Relaxed point defects in BaSrSn (Pnma)

Each is one defect in a periodic cell, named by the atoms that it adds and removes. Nearby atoms may have rearranged, and its site needn't be the most stable one. Unless it was free, the lattice is the bulk crystal's, which may come from another functional.

One Sn vacancy (Ba32Sn31Sr32, charge +3, atomic moments summing to 0.4 μB), relaxed in r2SCAN+rVV10:
95
Lattice="8.8759 -10.9166 10.0933 -8.8759 -10.9166 10.0933 8.8759 -10.9166 -10.0933" pbc="T T T"
Ba 8.569 -12.424 -6.947
Sn 11.232 -14.973 -6.096
Sr 5.73 -15.035 -5.801
Sr 5.746 -9.551 -5.808
Sn 6.56 -12.278 -3.992
Ba 9.07 -14.999 -3.214
Ba 4.637 -15 -1.837
Ba 4.617 -9.549 -1.813
Sn 2.105 -12.28 -1.066
Sn 2.105 -6.826 -1.066
Sn 2.124 -17.74 -1.023
Sn 10.967 -17.744 -1.049
Sr 7.559 -17.733 -0.769
Sr 7.543 -12.29 -0.747
Sr 1.434 -20.466 0.809
Sr 10.144 -20.467 0.782
Sr 1.345 -14.989 0.772
Sr 10.197 -15.002 0.771
Sr 1.334 -9.552 0.781
Sr 1.345 -4.115 0.771
Sn 6.713 -20.467 1.085
Sn 15.777 -20.467 1.129
Sn 6.786 -15 1.075
Sn 6.787 -9.549 1.061
Ba 4.354 -23.351 1.784
Ba 13.102 -23.204 1.832
Ba 13.102 -17.734 1.832
Ba 4.354 -17.585 1.783
Ba 4.25 -12.266 1.839
Ba 4.249 -6.838 1.839
Ba -0.309 -17.594 3.146
Ba 8.701 -23.224 3.236
Ba 8.703 -17.706 3.237
Ba -0.192 -12.277 3.229
Ba 8.688 -12.279 3.245
Ba -0.191 -6.824 3.227
Sn 11.209 -25.926 3.996
Sn 11.205 -20.465 3.985
Sn 2.357 -15.045 3.998
Sn 11.206 -15.006 3.996
Sn 2.356 -9.552 3.998
Sr 5.773 -25.944 4.313
Sr 5.852 -20.468 4.296
Sr -3.149 -14.981 4.293
Sr 5.774 -14.989 4.313
Sr -3.123 -9.551 4.295
Sr 5.771 -9.551 4.303
Sr 3.109 -23.185 5.829
Sr 12.003 -23.193 5.814
Sr 3.11 -17.749 5.83
Sr 12.001 -17.74 5.815
Sr 3.128 -12.278 5.83
Sr 3.127 -6.823 5.828
Sn 6.501 -23.184 6.12
Sn 6.499 -17.75 6.119
Sn -2.317 -17.741 6.101
Sn -2.34 -12.283 6.117
Sn 6.543 -12.278 6.14
Sn -2.34 -6.82 6.117
Ba 9.077 -25.922 6.891
Ba 9.082 -20.468 6.9
Ba 0.195 -15.017 6.881
Ba 9.077 -15.014 6.893
Ba 0.208 -9.552 6.873
Ba 0.1 -20.472 6.958
Ba 4.642 -25.941 8.29
Ba 4.659 -20.469 8.331
Ba -4.239 -15.016 8.259
Ba 4.642 -14.991 8.289
Ba -4.253 -9.548 8.267
Ba 4.664 -9.549 8.319
Sn 2.085 -23.186 9.014
Sn 2.089 -17.747 9.017
Sn 2.09 -12.273 9.046
Sn -6.755 -12.279 9.071
Sr 7.59 -28.66 9.339
Sr 7.567 -23.199 9.345
Sr -1.332 -17.725 9.347
Sr 7.568 -17.736 9.344
Sr -1.317 -12.283 9.325
Sr 7.587 -12.272 9.338
Sr 1.324 -20.468 10.873
Sr 1.322 -15.015 10.866
Sn 6.794 -25.928 11.18
Sn 6.801 -20.468 11.18
Sn -2.089 -15.016 11.169
Sn 6.794 -15.007 11.177
Ba 4.238 -23.192 11.939
Ba 4.239 -17.745 11.94
Ba -0.187 -17.737 13.337
Sn 2.339 -20.467 14.091
Sr 3.114 -23.192 15.925
Sr 3.114 -17.742 15.924
Sn -2.332 -17.741 16.232
Ba 0.19 -20.468 16.991

Sn in place of one Sr atom (Ba32Sn33Sr31, charge +2), relaxed in r2SCAN+rVV10:
96
Lattice="8.8759 -10.9166 10.0933 -8.8759 -10.9166 10.0933 8.8759 -10.9166 -10.0933" pbc="T T T"
Ba 8.731 -12.242 -6.995
Sn 11.206 -14.995 -6.125
Sr 5.786 -15.024 -5.813
Sr 5.779 -9.553 -5.787
Sn 6.565 -12.283 -4.011
Ba 9.069 -14.987 -3.23
Ba 4.679 -15.026 -1.828
Ba 4.628 -9.551 -1.841
Sn 2.099 -12.311 -1.085
Sn 2.093 -6.795 -1.088
Sn 11.014 -17.741 -1.05
Sn 2.007 -17.949 -0.929
Sr 7.587 -17.743 -0.765
Sr 7.563 -12.275 -0.775
Sn 1.18 -20.471 0.668
Sr 10.208 -14.987 0.746
Sr 10.225 -20.471 0.758
Sr 1.317 -14.989 0.781
Sr 1.34 -9.553 0.751
Sr 1.314 -4.117 0.777
Sn 15.831 -20.467 1.048
Sn 6.788 -15.019 1.038
Sn 6.774 -9.551 1.046
Sn 6.835 -20.469 1.061
Ba 4.203 -23.085 1.818
Ba 4.204 -17.857 1.819
Ba 4.254 -12.285 1.814
Ba 4.252 -6.82 1.811
Ba 13.127 -23.262 1.856
Ba 13.129 -17.677 1.857
Ba -0.144 -17.779 3.1
Ba 8.7 -23.212 3.184
Ba 8.7 -17.728 3.183
Ba -0.197 -12.258 3.237
Ba 8.684 -12.274 3.216
Ba -0.197 -6.847 3.235
Sn 2.296 -20.47 3.683
Sn 11.224 -25.953 3.996
Sn 11.281 -20.469 3.951
Sn 2.333 -15.026 3.972
Sn 11.222 -14.985 3.994
Sn 2.343 -9.551 3.991
Sr 5.739 -25.911 4.239
Sr 5.74 -15.029 4.238
Sr 5.829 -20.471 4.252
Sr -3.09 -14.998 4.282
Sr -3.143 -9.553 4.313
Sr 5.767 -9.552 4.267
Sr 3.098 -23.192 5.755
Sr 12.018 -23.219 5.801
Sr 3.099 -17.75 5.755
Sr 12.017 -17.719 5.801
Sr 3.115 -12.297 5.8
Sr 3.113 -6.806 5.799
Sn 6.521 -23.182 6.086
Sn 6.522 -17.759 6.085
Sn -2.311 -17.742 6.083
Sn -2.371 -12.281 6.135
Sn 6.533 -12.295 6.092
Sn -2.37 -6.823 6.134
Ba 8.991 -25.877 6.838
Ba 0.154 -20.472 6.83
Ba 9.097 -20.468 6.832
Ba 8.988 -15.06 6.836
Ba 0.194 -15.035 6.863
Ba 0.186 -9.552 6.881
Ba 4.624 -25.911 8.242
Ba 4.622 -15.028 8.239
Ba 4.609 -9.55 8.213
Ba 4.672 -20.471 8.315
Ba -4.196 -14.996 8.265
Ba -4.285 -9.553 8.36
Sn 2.111 -23.177 8.984
Sn 2.114 -17.764 8.986
Sn 2.138 -12.285 9.043
Sn -6.87 -12.073 9.162
Sr 7.524 -28.651 9.311
Sr 7.555 -23.188 9.33
Sr 7.551 -17.75 9.329
Sr -1.31 -17.747 9.318
Sr -1.289 -12.28 9.329
Sr 7.521 -12.285 9.311
Sr 1.317 -20.47 10.837
Sr 1.332 -15.037 10.841
Sn 6.788 -25.926 11.137
Sn -2.09 -15.004 11.132
Sn 6.786 -15.012 11.135
Sn 6.8 -20.47 11.186
Ba 4.239 -23.196 11.93
Ba 4.238 -17.744 11.931
Ba -0.193 -17.747 13.312
Sn 2.318 -20.467 14.092
Sr 3.088 -23.162 15.927
Sr 3.089 -17.775 15.928
Sn -2.345 -17.727 16.188
Ba 0.156 -20.469 17.016

One Sn vacancy (Ba32Sn31Sr32, charge +2), relaxed in r2SCAN+rVV10:
95
Lattice="8.8759 -10.9166 10.0933 -8.8759 -10.9166 10.0933 8.8759 -10.9166 -10.0933" pbc="T T T"
Ba 8.568 -12.423 -6.946
Sn 11.228 -14.969 -6.103
Sr 5.727 -15.033 -5.802
Sr 5.744 -9.55 -5.814
Sn 6.558 -12.276 -4
Ba 9.064 -14.996 -3.221
Ba 4.634 -14.996 -1.846
Ba 4.614 -9.548 -1.822
Sn 10.968 -17.744 -1.05
Sn 2.097 -12.277 -1.07
Sn 2.098 -6.826 -1.07
Sn 2.114 -17.742 -1.026
Sr 7.559 -17.735 -0.774
Sr 7.544 -12.288 -0.753
Sr 1.436 -20.463 0.816
Sr 10.145 -20.466 0.775
Sr 1.342 -14.989 0.762
Sr 10.195 -15.001 0.766
Sr 1.33 -9.551 0.772
Sr 1.344 -4.115 0.762
Sn 6.712 -20.465 1.079
Sn 15.771 -20.467 1.119
Sn 6.782 -15.001 1.064
Sn 6.78 -9.547 1.051
Ba 4.35 -23.344 1.783
Ba 13.1 -23.201 1.837
Ba 13.099 -17.734 1.836
Ba 4.35 -17.585 1.781
Ba 4.252 -12.262 1.834
Ba 4.25 -6.839 1.834
Ba -0.305 -17.591 3.141
Ba 8.7 -23.217 3.234
Ba 8.702 -17.712 3.234
Ba -0.194 -12.272 3.223
Ba 8.692 -12.274 3.239
Ba -0.193 -6.827 3.222
Sn 11.205 -25.924 3.995
Sn 11.203 -20.463 3.983
Sn 2.353 -15.045 3.991
Sn 11.202 -15.004 3.996
Sn 2.352 -9.549 3.992
Sr 5.771 -25.941 4.31
Sr 5.829 -20.466 4.289
Sr -3.152 -14.981 4.293
Sr 5.772 -14.99 4.309
Sr -3.125 -9.549 4.292
Sr 5.769 -9.55 4.296
Sr 3.104 -23.184 5.824
Sr 12.001 -23.19 5.808
Sr 3.105 -17.747 5.825
Sr 11.998 -17.739 5.809
Sr 3.122 -12.279 5.822
Sr 3.121 -6.819 5.822
Sn 6.497 -23.181 6.111
Sn 6.494 -17.752 6.111
Sn -2.321 -17.741 6.094
Sn -2.346 -12.28 6.111
Sn 6.537 -12.276 6.129
Sn -2.346 -6.82 6.11
Ba 9.072 -25.923 6.89
Ba 0.098 -20.47 6.942
Ba 9.076 -20.466 6.895
Ba 0.19 -15.015 6.873
Ba 9.072 -15.011 6.892
Ba 0.201 -9.55 6.863
Ba -4.243 -15.017 8.25
Ba 4.632 -25.934 8.286
Ba 4.651 -20.466 8.329
Ba 4.632 -14.995 8.285
Ba -4.253 -9.546 8.264
Ba 4.652 -9.549 8.312
Sn 2.086 -23.182 9.014
Sn 2.088 -17.748 9.016
Sn 2.091 -12.271 9.043
Sn -6.764 -12.273 9.071
Sr 7.582 -28.657 9.333
Sr 7.557 -23.197 9.34
Sr -1.332 -17.724 9.342
Sr 7.559 -17.734 9.339
Sr -1.318 -12.279 9.319
Sr 7.58 -12.273 9.331
Sr 1.32 -20.466 10.868
Sr 1.32 -15.014 10.859
Sn 6.789 -25.925 11.175
Sn 6.799 -20.466 11.176
Sn -2.092 -15.013 11.158
Sn 6.791 -15.007 11.172
Ba 4.234 -23.187 11.934
Ba 4.234 -17.747 11.935
Ba -0.185 -17.739 13.331
Sn 2.336 -20.464 14.09
Sr 3.106 -23.19 15.923
Sr 3.106 -17.741 15.92
Sn -2.338 -17.741 16.222
Ba 0.188 -20.466 16.989

One Sr vacancy (Ba32Sn32Sr31, charge -2), relaxed in r2SCAN+rVV10:
95
Lattice="8.8759 -10.9166 10.0933 -8.8759 -10.9166 10.0933 8.8759 -10.9166 -10.0933" pbc="T T T"
Ba 8.809 -11.97 -7.065
Sn 11.212 -14.981 -6.113
Sr 5.83 -14.937 -5.846
Sr 5.681 -9.547 -5.802
Sn 6.564 -12.24 -4.008
Ba 9.047 -14.969 -3.248
Ba 4.627 -15.002 -1.822
Ba 4.642 -9.547 -1.826
Sn 10.926 -17.732 -1.071
Sn 2.111 -17.639 -1.116
Sn 2.112 -12.254 -1.042
Sn 2.111 -6.841 -1.048
Sr 7.496 -17.735 -0.774
Sr 7.555 -12.277 -0.759
Sr 10.212 -20.463 0.769
Sr 1.343 -14.992 0.774
Sr 10.186 -15.016 0.764
Sr 1.335 -9.546 0.785
Sr 1.336 -4.103 0.769
Sn 6.784 -20.461 1.068
Sn 15.475 -20.463 1.068
Sn 6.776 -15.004 1.063
Sn 6.797 -9.546 1.081
Ba 13.124 -23.19 1.807
Ba 4.088 -23.025 1.808
Ba 4.089 -17.909 1.811
Ba 13.124 -17.735 1.807
Ba 4.265 -6.822 1.845
Ba 4.266 -12.268 1.851
Ba -0.067 -18.039 3.034
Ba 8.675 -23.197 3.211
Ba 8.674 -17.732 3.212
Ba -0.175 -12.276 3.214
Ba -0.178 -6.815 3.211
Ba 8.702 -12.273 3.256
Sn 11.242 -25.905 3.979
Sn 11.152 -20.465 4.016
Sn 2.339 -15.024 3.987
Sn 11.246 -15.023 3.975
Sn 2.362 -9.545 4.004
Sn 2.433 -20.465 4.138
Sr -3.04 -15.073 4.248
Sr 5.746 -25.89 4.258
Sr 5.807 -20.466 4.327
Sr 5.747 -15.037 4.259
Sr -3.12 -9.548 4.319
Sr 5.808 -9.545 4.326
Sr 11.988 -23.196 5.821
Sr 11.992 -17.732 5.819
Sr 3.1 -12.289 5.817
Sr 3.097 -6.798 5.813
Sr 3.128 -23.215 5.855
Sr 3.125 -17.713 5.855
Sn 6.558 -23.209 6.132
Sn -2.309 -17.771 6.087
Sn 6.555 -17.722 6.13
Sn -2.316 -12.308 6.073
Sn 6.527 -12.293 6.127
Sn -2.317 -6.785 6.069
Ba 0.174 -15.036 6.849
Ba 9.071 -25.951 6.902
Ba 0.203 -20.465 6.897
Ba 9.072 -20.462 6.916
Ba 9.072 -14.979 6.896
Ba 0.16 -9.543 6.884
Ba 4.611 -9.542 8.246
Ba 4.656 -25.956 8.269
Ba 4.61 -20.464 8.257
Ba -4.248 -15.007 8.271
Ba 4.653 -14.973 8.264
Ba -4.446 -9.548 8.387
Sn -6.772 -12.373 8.975
Sn 2.052 -12.278 9.025
Sn 2.101 -23.196 9.074
Sn 2.102 -17.732 9.075
Sr 7.564 -23.189 9.337
Sr -1.319 -17.732 9.334
Sr 7.561 -17.738 9.335
Sr -1.376 -12.272 9.322
Sr 7.624 -28.719 9.359
Sr 7.615 -12.21 9.357
Sr 1.345 -20.464 10.902
Sr 1.313 -14.995 10.859
Sn 6.809 -25.944 11.119
Sn 6.801 -14.986 11.119
Sn 6.782 -20.463 11.174
Sn -2.099 -15.003 11.156
Ba 4.269 -23.229 11.94
Ba 4.268 -17.702 11.941
Ba -0.175 -17.736 13.351
Sn 2.33 -20.463 14.144
Sr 3.158 -23.226 15.898
Sr 3.157 -17.702 15.9
Sn -2.352 -17.716 16.224
Ba 0.308 -20.465 17.175

One Ba vacancy (Ba31Sn32Sr32, charge -2), relaxed in r2SCAN+rVV10:
95
Lattice="8.8759 -10.9166 10.0933 -8.8759 -10.9166 10.0933 8.8759 -10.9166 -10.0933" pbc="T T T"
Ba 8.69 -12.205 -6.784
Sn 11.197 -14.955 -6.05
Sr 5.748 -15.047 -5.828
Sr 5.895 -9.549 -5.64
Sn 6.421 -12.402 -4.006
Ba 9.039 -15.048 -3.192
Ba 4.651 -14.96 -1.831
Ba 4.633 -9.55 -1.829
Sn 10.984 -17.757 -1.052
Sn 2.076 -17.726 -1.074
Sn 2.056 -12.278 -1.03
Sr 7.76 -12.064 -0.987
Sn 2.055 -6.819 -1.03
Sr 7.551 -17.729 -0.743
Sr 1.285 -20.465 0.71
Sr 10.225 -20.466 0.788
Sr 1.317 -15.026 0.796
Sr 10.223 -15.035 0.791
Sr 1.319 -9.549 0.778
Sr 1.318 -4.071 0.798
Sn 6.817 -14.925 1.013
Sn 6.818 -20.465 1.056
Sn 15.626 -20.465 1.113
Sn 6.799 -9.55 1.087
Ba 4.214 -23.17 1.848
Ba 4.215 -17.761 1.847
Ba 4.319 -12.276 1.773
Ba 4.319 -6.824 1.773
Ba 13.152 -23.164 1.904
Ba 13.153 -17.769 1.904
Ba 8.682 -12.266 3.138
Ba 8.687 -23.2 3.227
Ba 8.687 -17.731 3.228
Ba -0.167 -12.28 3.216
Ba -0.167 -6.818 3.216
Ba -0.186 -17.808 3.308
Sn 2.429 -20.465 3.798
Sn 11.192 -25.929 4.017
Sn 11.248 -20.467 4.017
Sn 2.322 -15.059 4.042
Sn 11.191 -15 4.019
Sn 2.334 -9.548 4.001
Sr 5.737 -25.902 4.264
Sr 5.762 -20.466 4.27
Sr -3.13 -14.967 4.264
Sr 5.738 -15.03 4.265
Sr 5.741 -9.55 4.29
Sr -3.113 -9.548 4.289
Sr 11.95 -23.205 5.836
Sr 11.95 -17.727 5.836
Sr 3.117 -12.287 5.809
Sr 3.118 -6.811 5.809
Sr 2.943 -23.028 5.881
Sr 2.942 -17.903 5.88
Sn 6.492 -23.189 6.102
Sn 6.491 -17.744 6.104
Sn -2.455 -17.61 6.085
Sn -2.343 -12.257 6.118
Sn 6.536 -12.284 6.089
Sn -2.34 -6.842 6.118
Ba 9.036 -25.941 6.892
Ba 9.041 -20.465 6.896
Ba 0.161 -14.967 6.9
Ba 9.036 -14.989 6.893
Ba 0.188 -9.549 6.911
Ba 4.613 -25.899 8.241
Ba 4.611 -15.032 8.243
Ba 4.629 -20.464 8.3
Ba -4.226 -15.054 8.262
Ba -4.244 -9.548 8.282
Ba 4.62 -9.549 8.27
Sn -6.799 -12.289 9.02
Sn 2.105 -12.26 9.041
Sr -1.119 -17.951 9.106
Sn 2.252 -23.285 9.156
Sn 2.247 -17.646 9.154
Sr 7.531 -28.655 9.342
Sr 7.515 -23.201 9.335
Sr 7.516 -17.729 9.337
Sr -1.328 -12.285 9.349
Sr 7.532 -12.274 9.344
Sr 1.388 -20.465 10.771
Sr 1.343 -14.98 10.884
Sn -2.06 -15.089 11.106
Sn 6.789 -25.933 11.155
Sn 6.79 -20.465 11.171
Sn 6.788 -14.996 11.155
Ba 4.263 -23.204 11.985
Ba 4.261 -17.725 11.984
Ba -0.194 -17.749 13.232
Sn 2.341 -20.464 14.067
Sr 3.098 -23.192 15.921
Sr 3.1 -17.737 15.921
Sn -2.34 -17.733 16.181
Ba 0.175 -20.465 16.929
